Relaxed crystal structures

Sc3Zr4Pd4 (I4/mmm), relaxed in r2SCAN:
{"group": "I4/mmm", "cell": {"a": 3.317, "c": 39.303}, "sites": [["Sc", "2a", 0, 0, 0], ["Sc", "4e", 0, 0, 0.2781], ["Zr", "4e", 0, 0, 0.0856], ["Zr", "4e", 0, 0, 0.3623], ["Pd", "4e", 0, 0, 0.4588], ["Pd", "4e", 0, 0, 0.181]]}

Y4Sc3Pd4 (Cmc21), relaxed in r2SCAN:
{"group": "Cmc2_1", "cell": {"a": 9.897, "b": 16.13, "c": 6.459}, "sites": [["Y", "4a", 0, 0.0449, 0], ["Y", "4a", 0, 0.1683, 0.4602], ["Y", "8b", 0.186, 0.2384, 0.9432], ["Sc", "4a", 0, 0.3751, 0.5826], ["Sc", "8b", 0.2012, 0.4427, 0.1845], ["Pd", "4a", 0, 0.3205, 0.2038], ["Pd", "4a", 0, 0.4672, 0.9123], ["Pd", "8b", 0.2305, 0.0998, 0.2458]]}

Y4Sc3Pd4 (Cmc21), no spin, relaxed in r2SCAN:
{"group": "Cmc2_1", "cell": {"a": 9.849, "b": 15.674, "c": 6.682}, "sites": [["Y", "4a", 0, 0.0524, 0], ["Y", "4a", 0, 0.1614, 0.4851], ["Y", "8b", 0.1866, 0.2451, 0.9486], ["Sc", "4a", 0, 0.3847, 0.5781], ["Sc", "8b", 0.1968, 0.4448, 0.2053], ["Pd", "4a", 0, 0.3085, 0.2359], ["Pd", "4a", 0, 0.4434, 0.9312], ["Pd", "8b", 0.2292, 0.1039, 0.2393]]}

Lu3Y4Pd4 (I4/mmm), relaxed in r2SCAN:
{"group": "I4/mmm", "cell": {"a": 3.507, "c": 42.64}, "sites": [["Lu", "2a", 0, 0, 0], ["Lu", "4e", 0, 0, 0.2808], ["Y", "4e", 0, 0, 0.079], ["Y", "4e", 0, 0, 0.359], ["Pd", "4e", 0, 0, 0.4624], ["Pd", "4e", 0, 0, 0.1834]]}

Lu3Zr4Pd4 (I4/mmm), relaxed in r2SCAN:
{"group": "I4/mmm", "cell": {"a": 3.335, "c": 41.587}, "sites": [["Lu", "2a", 0, 0, 0], ["Lu", "4e", 0, 0, 0.2836], ["Zr", "4e", 0, 0, 0.084], ["Zr", "4e", 0, 0, 0.3667], ["Pd", "4e", 0, 0, 0.4565], ["Pd", "4e", 0, 0, 0.1726]]}

Lu3Y4Pd4 (P4/mbm), relaxed in r2SCAN:
{"group": "P4/mbm", "cell": {"a": 7.129, "c": 10.473}, "sites": [["Lu", "2a", 0, 0, 0], ["Lu", "4h", 0.33, 0.83, 0.5], ["Y", "8k", 0.1694, 0.6694, 0.2141], ["Pd", "4g", 0.3653, 0.8653, 0], ["Pd", "4e", 0, 0, 0.3595]]}

Lu3Y4Pd4 (I4/mmm), relaxed in r2SCAN:
{"group": "I4/mmm", "cell": {"a": 3.467, "c": 43.426}, "sites": [["Lu", "2a", 0, 0, 0], ["Lu", "4e", 0, 0, 0.0779], ["Y", "4e", 0, 0, 0.1566], ["Y", "4e", 0, 0, 0.2803], ["Pd", "4e", 0, 0, 0.4613], ["Pd", "4e", 0, 0, 0.3847]]}

Er4Lu3Pd4 (I4/mmm), relaxed in r2SCAN:
{"group": "I4/mmm", "cell": {"a": 3.443, "c": 42.665}, "sites": [["Lu", "2a", 0, 0, 0], ["Lu", "4e", 0, 0, 0.0797], ["Er", "4e", 0, 0, 0.159], ["Er", "4e", 0, 0, 0.2792], ["Pd", "4e", 0, 0, 0.46], ["Pd", "4e", 0, 0, 0.3807]]}
